Relaxed structures from a DFT study of Li on Ga's site next to a vacancy of O in Ga2O3 (C2/m)

They can include metastable forms and reference structures, such as a clean host or a free molecule. Learned potentials proposed many of the starting structures, and made any amorphous part.

A periodic cell (Ga67LiO101, charge +2, net moment 2 μB), relaxed in HSE06:
169
Lattice="-3.3664 -4.563 -11.2802 -1.3865 -12.168 5.6401 -10.8923 6.084 -5.6401" pbc="T T T"
Ga -13.557 1.528 -15.27
O -13.1 -1.494 -13.515
O -13.084 1.544 -13.499
O -13.098 -4.578 -13.447
Ga -10.162 -3.023 -13.003
Ga -10.207 0.001 -12.95
O -9.212 -1.507 -12.655
O -9.256 -4.557 -12.568
Ga -13.446 -2.994 -12.389
Ga -13.483 -6.09 -12.292
Ga -13.421 0.028 -12.343
O -11.54 -2.994 -11.723
O -5.432 -4.564 -11.622
O -11.548 0.009 -11.648
O -11.51 -6.095 -11.524
O -13.548 -7.564 -10.863
O -7.497 -6.086 -10.887
O -7.494 -3.06 -10.893
O -13.583 -1.539 -10.927
O -13.538 -4.634 -10.84
Ga -11.65 -7.793 -10.464
Ga -11.654 -4.381 -10.451
Ga -11.721 -10.711 -10.246
Ga -5.577 -6.082 -10.223
Ga -5.588 -3.044 -10.218
Ga -11.72 -1.449 -10.231
Ga -11.709 1.555 -10.237
O -3.656 -6.071 -9.925
O -9.814 -1.527 -9.915
O -9.794 1.517 -9.935
O -9.891 -7.59 -9.77
O -9.895 -4.587 -9.765
Ga -8.821 -9.129 -9.612
Ga -8.821 -6.087 -9.601
Ga -8.83 -3.044 -9.604
Ga -8.813 -0.006 -9.627
O -12.076 -12.185 -9.083
O -12.04 -9.113 -9.121
O -5.901 -7.603 -9.067
O -5.917 -4.567 -9.063
O -12.033 -3.051 -9.109
O -5.914 -1.521 -9.07
O -12.059 0.034 -9.067
O -12.01 3.08 -9.086
O -8.351 -12.16 -7.853
O -8.359 -9.115 -7.845
O -8.394 -6.086 -7.826
O -8.376 -3.054 -7.833
O -8.37 -0.011 -7.849
Ga -5.469 -13.691 -7.297
Ga -5.459 -10.65 -7.297
Ga -11.663 -9.16 -7.332
Ga -5.405 -7.604 -7.306
Ga -5.412 -4.56 -7.306
Ga -11.668 -2.997 -7.318
Ga -5.446 -1.512 -7.295
Ga -11.594 0.021 -7.288
Ga -11.598 3.053 -7.299
O -4.476 -12.173 -6.992
O -10.615 -10.638 -7.043
O -4.446 -9.14 -7.001
O -4.432 -6.08 -7.012
O -4.453 -3.031 -7.019
O -10.626 -1.518 -7.021
O -10.607 1.535 -7.006
O -10.598 4.565 -7.018
O -10.596 -7.645 -6.933
O -10.6 -4.516 -6.919
Li -11.568 -6.083 -6.836
Ga -8.69 -13.678 -6.688
Ga -8.693 -10.65 -6.689
Ga -8.588 -7.617 -6.659
Ga -8.592 -4.559 -6.653
Ga -2.556 -3.024 -6.682
Ga -8.706 -1.518 -6.679
Ga -8.693 1.52 -6.71
O -6.813 -13.702 -6.003
O -6.797 -10.649 -6.004
O -12.951 -9.127 -6.018
O -6.746 -7.607 -6.007
O -6.752 -4.567 -6.006
O -6.796 -1.523 -5.999
O -6.807 1.518 -6.025
O -13.047 -6.075 -5.883
O -8.856 -12.168 -5.283
O -8.82 -9.128 -5.288
O -8.801 -6.089 -5.298
O -2.702 -4.56 -5.278
O -8.825 -3.042 -5.268
O -2.756 -1.557 -5.262
O -8.857 -0.012 -5.274
O -8.851 3.043 -5.305
Ga -6.961 -12.174 -4.593
Ga -6.934 -9.148 -4.583
Ga -13.148 -7.555 -4.605
Ga -6.908 -6.098 -4.593
Ga -6.943 -3.034 -4.591
Ga -6.97 -0.01 -4.611
Ga -6.97 3.028 -4.621
O -11.132 -7.605 -4.506
O -11.126 -4.56 -4.47
O -5.044 -15.207 -4.284
O -5.04 -12.173 -4.277
O -5.021 -9.135 -4.276
O -5.013 -6.092 -4.264
O -11.175 -1.518 -4.259
O -5.054 -3.054 -4.239
O -5.071 0.002 -4.244
O -11.178 1.52 -4.25
Ga -4.065 -13.695 -3.965
Ga -4.057 -10.655 -3.956
Ga -10.189 -9.137 -4.021
Ga -4.031 -7.617 -3.977
Ga -10.169 -6.09 -4.042
Ga -4.036 -4.563 -3.978
Ga -10.182 -3.03 -3.985
Ga -4.081 -1.521 -3.966
Ga -10.188 0 -3.962
Ga -10.197 3.053 -4.012
O -7.291 -4.575 -3.459
O -7.314 1.514 -3.462
O -7.29 -10.658 -3.434
O -7.282 -7.612 -3.448
O -7.305 -1.526 -3.409
O -9.784 -6.105 -2.264
O -3.554 -13.676 -2.21
O -3.557 -10.652 -2.2
O -9.76 -9.121 -2.245
O -3.568 -7.618 -2.204
O -3.613 -4.557 -2.192
O -9.756 -3.049 -2.19
O -3.648 -1.519 -2.18
O -3.64 1.521 -2.194
Ga -6.829 -10.66 -1.659
Ga -6.833 -7.62 -1.672
Ga -6.78 -4.594 -1.718
Ga -6.825 -1.525 -1.651
O -5.83 -12.17 -1.366
O -5.848 -9.134 -1.383
O -5.831 -6.11 -1.378
O -11.988 -4.555 -1.367
O -5.883 -3.054 -1.29
Ga -10.082 -7.624 -1.071
Ga -10.1 -4.61 -1.102
Ga -3.91 -12.164 -1.03
Ga -3.948 -9.13 -1.033
Ga -3.921 -6.097 -1.046
Ga -3.938 -3.046 -1.028
Ga -3.947 0.006 -1.03
O -8.178 -4.623 -0.457
O -2.061 -9.113 -0.363
O -8.195 -7.607 -0.39
O -2.048 -6.068 -0.353
O -2.052 -3.03 -0.358
O -10.23 -6.069 0.337
O -4.146 -10.597 0.378
O -4.098 -7.593 0.369
O -4.116 -4.542 0.382
Ga -2.255 -10.677 1.037
Ga -2.205 -7.608 1.054
Ga -2.206 -4.564 1.055
O -6.459 -9.11 1.372
O -6.449 -6.077 1.357
Ga -5.476 -10.635 1.664
Ga -5.449 -7.6 1.653
O -2.503 -9.145 2.199
O -2.54 -6.085 2.21
O -2.524 -12.16 2.264
Ga -2.093 -12.168 4.027

A periodic cell (Ga67LiO101, charge +1, net moment 1 μB), relaxed in HSE06:
169
Lattice="-3.3664 -4.563 -11.2802 -1.3865 -12.168 5.6401 -10.8923 6.084 -5.6401" pbc="T T T"
Ga -13.584 1.531 -15.264
Ga -13.574 -1.502 -15.249
O -13.088 -4.552 -13.469
O -13.121 -1.514 -13.475
O -13.119 1.528 -13.488
Ga -10.219 -3.039 -12.899
Ga -10.21 0.007 -12.906
O -9.226 -4.559 -12.672
O -9.256 -1.519 -12.442
Ga -13.424 -6.082 -12.313
Ga -13.458 -3.04 -12.313
Ga -13.465 0.016 -12.336
O -11.553 -6.103 -11.661
O -5.375 -4.61 -11.653
O -11.576 -3.012 -11.631
O -11.576 0.008 -11.636
O -7.365 -3.044 -11.048
O -13.603 -7.615 -10.927
O -7.474 -6.093 -10.913
O -13.586 -4.559 -10.913
Ga -5.611 -3.049 -10.258
Ga -11.809 -1.518 -10.257
Ga -11.708 -10.641 -10.215
Ga -11.694 -7.601 -10.235
Ga -5.594 -6.078 -10.241
Ga -11.673 -4.569 -10.21
Ga -11.703 1.521 -10.237
Li -8.898 -3.113 -10.135
O -9.801 -1.483 -9.985
O -9.787 -7.594 -9.893
O -3.675 -6.077 -9.899
O -9.849 -4.566 -9.862
O -9.777 1.508 -9.883
Ga -8.811 -9.117 -9.632
Ga -8.837 -6.019 -9.614
Ga -8.729 0.026 -9.597
O -12.04 -9.122 -9.071
O -5.925 -7.602 -9.072
O -12.097 -6.102 -9.07
O -5.954 -4.553 -9.077
O -12.078 -3.015 -9.076
O -5.942 -1.528 -9.081
O -12.039 -0.008 -9.079
O -12.045 3.03 -9.071
O -12.028 -12.168 -9.042
O -8.337 -9.164 -7.856
O -8.383 -12.201 -7.838
O -8.369 -6.091 -7.807
O -8.362 -0.013 -7.806
Ga -5.451 -10.65 -7.302
Ga -11.589 -9.126 -7.296
Ga -5.463 -7.603 -7.3
Ga -11.586 -6.097 -7.32
Ga -5.46 -4.561 -7.322
Ga -11.579 -3.05 -7.326
Ga -5.441 -1.52 -7.324
Ga -11.578 -0.003 -7.312
Ga -11.593 3.036 -7.293
O -10.51 -1.542 -7.152
O -4.432 -12.156 -7.039
O -10.603 -10.646 -6.989
O -4.472 -9.124 -7.012
O -10.591 -7.609 -6.998
O -4.488 -6.076 -7.002
O -10.564 -4.561 -7.04
O -4.475 -3.044 -7.003
O -10.588 1.513 -7.002
O -10.586 4.548 -7.015
Ga -8.635 -13.741 -6.684
Ga -8.686 -10.68 -6.685
Ga -8.675 -7.674 -6.707
Ga -2.554 -3.042 -6.684
Ga -8.68 1.583 -6.68
Ga -8.764 -4.766 -6.489
Ga -8.749 -1.341 -6.466
O -6.868 -4.507 -6.075
O -6.856 -1.575 -6.079
O -6.743 -13.645 -6.021
O -6.792 -10.65 -6.007
O -12.933 -9.132 -6
O -6.805 -7.599 -5.991
O -12.919 -6.081 -6.015
O -12.907 -3.034 -6.027
O -6.804 1.508 -5.99
O -8.892 -3.039 -5.403
O -8.826 -12.163 -5.267
O -8.844 -9.137 -5.276
O -2.759 -7.592 -5.279
O -2.714 -4.561 -5.274
O -2.703 -1.516 -5.275
O -8.849 3.05 -5.26
O -8.857 -6.138 -5.188
O -8.855 0.059 -5.197
Ga -6.933 -12.183 -4.606
Ga -6.96 -9.154 -4.585
Ga -13.101 -7.615 -4.594
Ga -6.927 -3.042 -4.638
Ga -6.955 3.066 -4.577
Ga -6.955 -6.131 -4.538
Ga -6.936 0.051 -4.532
O -11.144 -1.51 -4.352
O -5.069 -15.205 -4.275
O -5.031 -12.169 -4.266
O -5.052 -9.141 -4.268
O -11.19 -7.622 -4.263
O -5.06 -6.071 -4.276
O -11.157 -4.57 -4.308
O -5.038 -3.037 -4.291
O -5.043 -0.004 -4.303
O -11.197 1.542 -4.269
Ga -4.056 -13.699 -3.987
Ga -4.037 -10.651 -3.984
Ga -10.188 -9.128 -3.979
Ga -4.094 -7.607 -3.974
Ga -4.051 -4.558 -3.978
Ga -10.203 -3.041 -3.99
Ga -4.046 -1.518 -3.978
Ga -10.239 -6.106 -3.917
Ga -10.244 0.029 -3.924
O -7.304 -4.551 -3.472
O -7.293 -1.524 -3.473
O -7.308 -10.668 -3.428
O -7.287 -7.637 -3.409
O -7.275 1.559 -3.399
O -3.576 1.52 -2.274
O -3.607 -13.698 -2.206
O -3.592 -10.645 -2.208
O -9.715 -9.108 -2.203
O -3.617 -7.6 -2.208
O -9.721 -6.082 -2.177
O -3.603 -4.558 -2.205
O -9.726 -3.038 -2.23
O -3.606 -1.512 -2.206
Ga -6.839 -10.655 -1.656
Ga -6.85 -4.559 -1.678
Ga -6.84 -1.522 -1.672
Ga -6.835 -7.615 -1.63
O -5.85 -12.174 -1.367
O -5.851 -9.139 -1.352
O -5.86 -6.08 -1.388
O -11.968 -4.57 -1.39
O -5.857 -3.045 -1.394
Ga -3.922 -12.17 -1.061
Ga -3.927 -9.127 -1.056
Ga -3.94 -6.077 -1.051
Ga -10.073 -7.592 -1.019
Ga -10.066 -4.552 -1.031
Ga -3.945 -3.027 -1.04
Ga -3.917 0.027 -1.048
O -2.023 -6.105 -0.384
O -8.18 -4.563 -0.366
O -2.047 -3.057 -0.365
O -8.183 -7.608 -0.339
O -4.077 -10.643 0.343
O -4.091 -7.61 0.361
O -10.234 -6.087 0.384
O -4.093 -4.579 0.357
Ga -2.196 -10.653 1.034
Ga -2.199 -7.604 1.025
Ga -2.217 -4.551 1.045
O -6.437 -9.123 1.38
O -6.425 -6.084 1.367
Ga -5.435 -10.644 1.617
Ga -5.438 -7.605 1.659
O -2.508 -12.17 2.196
O -2.49 -9.123 2.184
O -2.514 -6.092 2.192
Ga -2.07 -12.179 3.98
Ga -2.048 -9.123 3.967

A periodic cell (Ga67LiO101), relaxed in HSE06:
169
Lattice="-3.3664 -4.563 -11.2802 -1.3865 -12.168 5.6401 -10.8923 6.084 -5.6401" pbc="T T T"
Ga -13.568 -1.505 -15.252
Ga -13.588 1.531 -15.265
O -13.091 -4.554 -13.464
O -13.109 -1.516 -13.482
O -13.125 1.526 -13.49
Ga -10.21 -3.033 -12.913
Ga -10.198 0 -12.921
O -9.224 -4.564 -12.692
O -9.209 -1.52 -12.657
Ga -13.43 -6.083 -12.314
Ga -13.431 -3.032 -12.296
Ga -13.434 0.004 -12.322
O -11.559 -6.116 -11.664
O -5.38 -4.612 -11.652
O -11.559 -3.036 -11.639
O -11.558 0.029 -11.649
O -7.388 -3.048 -11.052
O -13.613 -7.619 -10.927
O -7.475 -6.097 -10.912
O -13.59 -4.572 -10.913
O -13.595 -1.509 -10.916
Ga -5.632 -3.047 -10.264
Ga -11.712 -10.641 -10.222
Ga -11.697 -7.598 -10.238
Ga -5.594 -6.08 -10.243
Ga -11.676 -4.558 -10.205
Ga -11.673 -1.521 -10.203
Ga -11.7 1.512 -10.232
Li -8.961 -3.045 -10.132
O -9.789 -7.594 -9.891
O -3.674 -6.081 -9.903
O -9.853 -4.57 -9.875
O -9.853 -1.522 -9.859
O -9.79 1.496 -9.883
Ga -8.815 -9.118 -9.624
Ga -8.841 -6.013 -9.615
Ga -8.834 -0.083 -9.613
O -12.046 -12.157 -9.061
O -12.041 -9.12 -9.075
O -5.918 -7.603 -9.068
O -12.1 -6.106 -9.071
O -5.951 -4.558 -9.076
O -12.136 -3.041 -9.06
O -5.947 -1.534 -9.078
O -12.108 0.019 -9.063
O -12.053 3.036 -9.074
O -8.336 -9.163 -7.851
O -8.347 -12.188 -7.842
O -8.371 -6.09 -7.807
O -8.367 -0.003 -7.806
Ga -5.447 -10.647 -7.296
Ga -11.589 -9.126 -7.299
Ga -5.446 -7.606 -7.298
Ga -11.586 -6.094 -7.324
Ga -5.449 -4.568 -7.322
Ga -11.582 -3.043 -7.332
Ga -5.452 -1.523 -7.323
Ga -11.592 0.006 -7.316
Ga -11.597 3.039 -7.298
O -4.441 -12.162 -7.031
O -10.598 -10.643 -7.005
O -4.458 -9.125 -7.007
O -10.591 -7.607 -7.001
O -4.471 -6.079 -6.999
O -10.564 -4.558 -7.041
O -4.479 -3.044 -7.002
O -10.568 -1.528 -7.035
O -10.595 1.521 -6.999
O -10.591 4.552 -7.018
Ga -8.668 -13.735 -6.688
Ga -8.689 -10.687 -6.671
Ga -8.674 -7.675 -6.704
Ga -2.554 -3.046 -6.686
Ga -8.679 1.576 -6.702
Ga -8.764 -4.765 -6.488
Ga -8.766 -1.329 -6.49
O -6.859 -4.518 -6.074
O -6.864 -1.58 -6.08
O -6.759 -13.65 -6.015
O -6.788 -10.643 -6.001
O -12.935 -9.121 -6.006
O -6.796 -7.597 -5.994
O -12.92 -6.083 -6.02
O -6.805 1.51 -5.994
O -8.889 -3.046 -5.405
O -8.85 -12.164 -5.264
O -8.838 -9.135 -5.276
O -2.713 -4.549 -5.28
O -2.707 -1.513 -5.276
O -8.851 3.052 -5.271
O -8.852 -6.142 -5.19
O -8.859 0.051 -5.193
Ga -6.966 -12.183 -4.601
Ga -6.945 -9.151 -4.585
Ga -13.097 -7.619 -4.6
Ga -6.929 -3.043 -4.643
Ga -6.958 3.064 -4.574
Ga -6.935 -6.134 -4.544
Ga -6.948 0.047 -4.539
O -5.079 -15.208 -4.278
O -5.047 -12.167 -4.265
O -5.031 -9.128 -4.269
O -11.184 -7.637 -4.267
O -5.037 -6.08 -4.274
O -11.156 -4.578 -4.31
O -5.038 -3.04 -4.29
O -11.158 -1.514 -4.307
O -5.05 -0.004 -4.303
O -11.196 1.541 -4.266
Ga -4.072 -13.698 -3.991
Ga -4.041 -10.654 -3.985
Ga -10.188 -9.159 -3.985
Ga -4.036 -7.608 -3.98
Ga -4.041 -4.558 -3.976
Ga -10.205 -3.045 -3.994
Ga -4.05 -1.517 -3.978
Ga -10.239 -6.118 -3.924
Ga -10.242 0.026 -3.92
O -7.294 -4.557 -3.475
O -7.296 -1.531 -3.475
O -7.293 -10.659 -3.428
O -7.28 -7.633 -3.413
O -7.297 1.548 -3.416
O -3.548 1.513 -2.278
O -3.618 -13.699 -2.21
O -3.608 -10.653 -2.206
O -9.716 -9.105 -2.209
O -3.618 -7.599 -2.198
O -9.728 -6.082 -2.181
O -3.615 -4.552 -2.198
O -9.728 -3.044 -2.231
O -3.608 -1.513 -2.205
Ga -6.84 -10.655 -1.655
Ga -6.851 -4.559 -1.678
Ga -6.848 -1.52 -1.672
Ga -6.831 -7.616 -1.633
O -5.859 -12.179 -1.364
O -5.849 -9.139 -1.359
O -5.861 -6.078 -1.385
O -11.979 -4.567 -1.393
O -5.862 -3.043 -1.392
Ga -3.93 -12.174 -1.058
Ga -3.927 -9.13 -1.055
Ga -10.076 -7.595 -1.024
Ga -3.941 -6.077 -1.045
Ga -10.075 -4.552 -1.033
Ga -3.95 -3.023 -1.035
Ga -3.926 0.034 -1.049
O -2.022 -9.127 -0.38
O -8.185 -7.605 -0.35
O -2.035 -6.093 -0.371
O -8.184 -4.565 -0.37
O -2.049 -3.054 -0.365
O -4.083 -10.65 0.344
O -4.093 -7.609 0.366
O -10.243 -6.081 0.376
O -4.099 -4.574 0.363
Ga -2.199 -10.652 1.03
Ga -2.202 -7.603 1.03
Ga -2.217 -4.554 1.046
O -6.433 -9.121 1.352
O -6.428 -6.085 1.366
Ga -5.441 -10.643 1.623
Ga -5.44 -7.605 1.667
O -2.501 -12.173 2.19
O -2.497 -9.127 2.185
O -2.515 -6.088 2.2
Ga -2.078 -12.177 3.976
Ga -2.069 -9.121 3.971

A periodic cell (Ga67LiO101, charge +2, net moment 2 μB), relaxed in DD-r2SCAN (26.5% exact exchange):
169
Lattice="-3.3153 -4.5262 -11.2031 -1.3831 -12.0698 5.6015 -10.7797 6.0349 -5.6015" pbc="T T T"
Ga -13.391 1.516 -15.165
O -12.938 -4.541 -13.353
O -12.941 -1.481 -13.422
O -12.92 1.535 -13.405
Ga -10.043 -3 -12.914
Ga -10.088 -0.003 -12.862
O -9.096 -1.497 -12.57
O -9.142 -4.523 -12.482
Ga -13.292 -2.969 -12.301
Ga -13.267 0.029 -12.258
Ga -13.33 -6.041 -12.206
O -11.404 -2.967 -11.64
O -11.411 0.01 -11.565
O -5.355 -4.528 -11.537
O -11.374 -6.044 -11.441
O -13.436 -1.524 -10.857
O -13.4 -7.499 -10.786
O -7.406 -6.038 -10.816
O -13.391 -4.595 -10.769
O -7.404 -3.036 -10.821
Ga -11.521 -7.73 -10.392
Ga -11.522 -4.347 -10.381
Ga -11.589 -10.629 -10.182
Ga -5.504 -6.033 -10.152
Ga -11.588 -1.436 -10.166
Ga -11.579 1.542 -10.162
Ga -5.516 -3.02 -10.147
O -9.684 1.504 -9.859
O -3.603 -6.021 -9.849
O -9.702 -1.516 -9.843
O -9.781 -7.527 -9.692
O -9.784 -4.552 -9.686
Ga -8.705 -0.006 -9.558
Ga -8.712 -9.056 -9.544
Ga -8.71 -6.039 -9.534
Ga -8.72 -3.02 -9.536
O -11.918 -9.046 -9.066
O -11.913 -3.023 -9.055
O -11.946 -12.088 -9.02
O -5.835 -7.542 -9.001
O -5.851 -4.53 -8.998
O -5.85 -1.509 -9.006
O -11.934 0.031 -9.004
O -11.897 3.051 -9.019
O -8.249 -12.06 -7.797
O -8.258 -9.038 -7.789
O -8.278 -6.037 -7.774
O -8.274 -3.033 -7.777
O -8.267 -0.014 -7.793
Ga -11.558 -9.101 -7.293
Ga -5.341 -7.542 -7.254
Ga -5.348 -4.522 -7.254
Ga -11.564 -2.958 -7.28
Ga -5.407 -13.581 -7.246
Ga -5.399 -10.563 -7.246
Ga -5.384 -1.5 -7.244
Ga -11.473 0.024 -7.238
Ga -11.479 3.029 -7.248
O -10.5 -10.552 -6.996
O -4.387 -9.068 -6.953
O -10.49 -7.571 -6.958
O -4.371 -6.03 -6.965
O -4.391 -3.004 -6.973
O -10.511 -1.507 -6.976
O -10.489 1.524 -6.958
O -10.482 4.528 -6.967
O -4.418 -12.074 -6.943
Li -11.524 -6.034 -6.929
O -10.494 -4.492 -6.944
Ga -8.593 1.505 -6.66
Ga -8.59 -13.568 -6.64
Ga -8.597 -10.561 -6.64
Ga -8.486 -7.552 -6.613
Ga -8.491 -4.526 -6.607
Ga -2.513 -2.996 -6.631
Ga -8.61 -1.51 -6.63
O -6.734 -13.59 -5.956
O -6.72 -10.559 -5.957
O -12.808 -9.052 -5.97
O -6.664 -7.543 -5.958
O -6.67 -4.531 -5.958
O -6.717 -1.515 -5.953
O -6.724 1.5 -5.977
O -12.892 -6.026 -5.839
O -8.738 -9.044 -5.259
O -8.722 -6.04 -5.271
O -8.755 3.016 -5.269
O -8.764 -12.067 -5.249
O -2.666 -4.522 -5.246
O -8.741 -3.028 -5.239
O -2.712 -1.541 -5.23
O -8.763 -0.015 -5.24
Ga -6.888 -12.076 -4.56
Ga -6.863 -9.073 -4.552
Ga -12.995 -7.494 -4.565
Ga -6.837 -6.049 -4.56
Ga -6.868 -3.011 -4.56
Ga -6.892 -0.012 -4.58
Ga -6.892 3.001 -4.589
O -11.031 -7.548 -4.43
O -11.024 -4.52 -4.392
O -4.989 -15.085 -4.247
O -4.986 -12.074 -4.242
O -4.968 -9.06 -4.241
O -4.958 -6.043 -4.229
O -4.995 -3.029 -4.206
O -11.061 -1.506 -4.222
O -5.01 -0.001 -4.212
O -11.063 1.507 -4.215
Ga -10.084 -9.059 -3.983
Ga -10.078 -6.042 -4.012
Ga -10.084 3.028 -3.983
Ga -4.014 -13.583 -3.935
Ga -4.007 -10.568 -3.928
Ga -3.977 -7.555 -3.948
Ga -3.982 -4.527 -3.949
Ga -10.076 -3.011 -3.948
Ga -4.02 -1.51 -3.938
Ga -10.075 0 -3.931
O -7.223 -10.57 -3.41
O -7.215 -7.551 -3.424
O -7.223 -4.538 -3.435
O -7.235 -1.516 -3.387
O -7.242 1.499 -3.437
O -3.495 -13.562 -2.195
O -3.498 -10.569 -2.186
O -9.645 -9.054 -2.223
O -3.513 -7.56 -2.188
O -9.668 -6.059 -2.246
O -3.564 -4.523 -2.175
O -9.643 -3.021 -2.167
O -3.6 -1.509 -2.164
O -3.591 1.507 -2.177
Ga -6.767 -7.562 -1.661
Ga -6.715 -4.56 -1.706
Ga -6.762 -10.576 -1.648
Ga -6.762 -1.515 -1.64
O -5.764 -12.073 -1.36
O -5.782 -9.063 -1.378
O -5.766 -6.064 -1.372
O -11.868 -4.518 -1.353
O -5.821 -3.032 -1.281
Ga -9.979 -7.564 -1.066
Ga -9.995 -4.577 -1.098
Ga -3.862 -12.066 -1.012
Ga -3.902 -9.06 -1.022
Ga -3.876 -6.05 -1.037
Ga -3.895 -3.023 -1.02
Ga -3.902 0.005 -1.022
O -2.029 -9.041 -0.353
O -8.107 -7.55 -0.381
O -8.092 -4.589 -0.449
O -2.021 -6.02 -0.345
O -2.026 -3.007 -0.349
O -10.133 -6.023 0.332
O -4.099 -10.517 0.371
O -4.058 -7.534 0.363
O -4.077 -4.506 0.377
Ga -2.214 -10.592 1.039
Ga -2.184 -4.526 1.049
Ga -2.184 -7.547 1.051
O -6.394 -9.04 1.365
O -6.387 -6.029 1.351
Ga -5.391 -7.54 1.643
Ga -5.412 -10.553 1.654
O -2.498 -9.068 2.188
O -2.527 -6.035 2.197
O -2.524 -12.062 2.253
Ga -2.081 -12.069 4

A periodic cell (Ga67LiO101, charge +1, net moment 1 μB), relaxed in DD-r2SCAN (26.5% exact exchange):
169
Lattice="-3.3153 -4.5262 -11.2031 -1.3831 -12.0698 5.6015 -10.7797 6.0349 -5.6015" pbc="T T T"
Ga -13.428 1.521 -15.159
Ga -13.418 -1.488 -15.144
O -12.936 -4.515 -13.376
O -12.968 -1.502 -13.383
O -12.965 1.515 -13.396
Ga -10.1 -3.01 -12.811
Ga -10.093 0.003 -12.823
O -9.118 -4.524 -12.591
O -9.138 -1.505 -12.39
Ga -13.315 0.016 -12.251
Ga -13.28 -6.033 -12.228
Ga -13.311 -3.015 -12.229
O -11.425 -6.051 -11.577
O -5.308 -4.571 -11.567
O -11.442 -2.982 -11.544
O -11.439 0 -11.548
O -7.288 -3.019 -10.973
O -13.463 -7.551 -10.856
O -7.391 -6.044 -10.843
O -13.446 -4.52 -10.843
Ga -11.572 -7.538 -10.167
Ga -5.529 -6.028 -10.17
Ga -5.548 -3.022 -10.189
Ga -11.695 -1.507 -10.184
Ga -11.577 1.507 -10.167
Ga -11.585 -10.554 -10.147
Ga -11.553 -4.529 -10.143
Li -8.78 -3.092 -10.021
O -9.696 -1.473 -9.855
O -9.683 -7.53 -9.824
O -3.629 -6.026 -9.827
O -9.744 -4.529 -9.788
O -9.671 1.495 -9.811
Ga -8.71 -9.042 -9.566
Ga -8.733 -5.97 -9.548
Ga -8.613 0.039 -9.519
O -11.914 -12.066 -8.983
O -11.923 -9.046 -9.01
O -5.865 -7.54 -9.009
O -11.979 -6.05 -9.01
O -5.894 -4.515 -9.012
O -11.966 -2.991 -9.014
O -5.883 -1.515 -9.015
O -11.924 -0.008 -9.016
O -11.925 3.005 -9.009
O -8.277 -12.098 -7.787
O -8.24 -9.088 -7.803
O -8.273 -6.041 -7.754
O -8.26 -0.007 -7.744
Ga -5.397 -10.563 -7.253
Ga -5.406 -7.542 -7.25
Ga -11.475 -6.047 -7.272
Ga -5.401 -4.524 -7.27
Ga -11.469 -3.025 -7.277
Ga -5.382 -1.506 -7.271
Ga -11.466 -0.002 -7.262
Ga -11.475 -9.052 -7.248
Ga -11.48 3.013 -7.244
O -10.4 -1.529 -7.112
O -4.382 -12.058 -6.993
O -4.419 -9.051 -6.968
O -10.481 -7.547 -6.954
O -4.432 -6.028 -6.957
O -10.457 -4.523 -6.993
O -4.42 -3.02 -6.956
O -10.478 1.501 -6.956
O -10.477 4.513 -6.969
O -10.492 -10.56 -6.946
Ga -8.585 -7.61 -6.659
Ga -8.556 -13.629 -6.643
Ga -8.594 -10.592 -6.642
Ga -2.518 -3.017 -6.638
Ga -8.59 1.574 -6.628
Ga -8.673 -4.724 -6.45
Ga -8.657 -1.331 -6.423
O -6.675 -13.536 -5.974
O -6.72 -10.564 -5.962
O -12.8 -9.06 -5.955
O -12.788 -6.032 -5.97
O -6.794 -4.472 -6.03
O -12.777 -3.008 -5.981
O -6.781 -1.562 -6.033
O -6.731 -7.538 -5.947
O -6.73 1.499 -5.943
O -8.804 -3.014 -5.37
O -8.742 -12.066 -5.236
O -8.758 -9.063 -5.243
O -2.735 -7.53 -5.247
O -8.772 -6.09 -5.159
O -2.682 -4.526 -5.242
O -2.673 -1.505 -5.242
O -8.769 0.06 -5.164
O -8.763 3.027 -5.227
Ga -6.865 -12.085 -4.577
Ga -6.894 -9.081 -4.554
Ga -12.975 -7.553 -4.563
Ga -6.859 -3.018 -4.605
Ga -6.888 -6.081 -4.51
Ga -6.87 0.051 -4.5
Ga -6.886 3.042 -4.544
O -11.049 -4.531 -4.276
O -4.988 -3.013 -4.259
O -11.036 -1.496 -4.321
O -4.993 -0.005 -4.271
O -5.02 -15.081 -4.241
O -4.982 -12.069 -4.233
O -5.004 -9.068 -4.236
O -11.084 -7.56 -4.232
O -5.012 -6.019 -4.246
O -11.089 1.532 -4.236
Ga -4.009 -13.587 -3.958
Ga -3.99 -10.564 -3.955
Ga -10.084 -9.052 -3.951
Ga -4.002 -4.52 -3.951
Ga -10.096 -3.015 -3.963
Ga -4.052 -7.545 -3.947
Ga -10.135 -6.055 -3.892
Ga -3.999 -1.506 -3.95
Ga -10.138 0.031 -3.896
O -7.232 -1.513 -3.45
O -7.249 -10.584 -3.404
O -7.224 -7.575 -3.386
O -7.243 -4.514 -3.449
O -7.214 1.546 -3.375
O -3.529 1.505 -2.257
O -3.564 -13.586 -2.191
O -3.549 -10.558 -2.193
O -9.617 -9.034 -2.187
O -3.576 -7.537 -2.195
O -9.621 -6.032 -2.164
O -3.56 -4.521 -2.191
O -9.626 -3.013 -2.215
O -3.562 -1.501 -2.191
Ga -6.793 -4.522 -1.668
Ga -6.782 -1.51 -1.662
Ga -6.781 -10.568 -1.645
Ga -6.777 -7.553 -1.619
O -5.793 -12.073 -1.359
O -5.804 -6.03 -1.382
O -11.856 -4.533 -1.383
O -5.801 -3.021 -1.389
O -5.795 -9.064 -1.348
Ga -3.885 -12.07 -1.052
Ga -3.891 -9.052 -1.048
Ga -9.978 -7.528 -1.012
Ga -3.903 -6.028 -1.043
Ga -9.973 -4.514 -1.024
Ga -3.908 -3.003 -1.033
Ga -3.884 0.026 -1.038
O -2.005 -6.055 -0.377
O -8.104 -4.524 -0.361
O -2.028 -3.031 -0.358
O -8.107 -7.544 -0.335
O -4.045 -10.557 0.338
O -4.059 -7.547 0.354
O -10.146 -6.035 0.376
O -4.062 -4.541 0.35
Ga -2.183 -10.566 1.027
Ga -2.184 -7.541 1.018
Ga -2.203 -4.514 1.037
O -6.381 -9.049 1.37
O -6.373 -6.034 1.36
Ga -5.386 -10.559 1.608
Ga -5.388 -7.542 1.648
O -2.499 -12.071 2.181
O -2.481 -9.048 2.169
O -2.505 -6.041 2.178
Ga -2.048 -9.049 3.94
Ga -2.068 -12.079 3.952
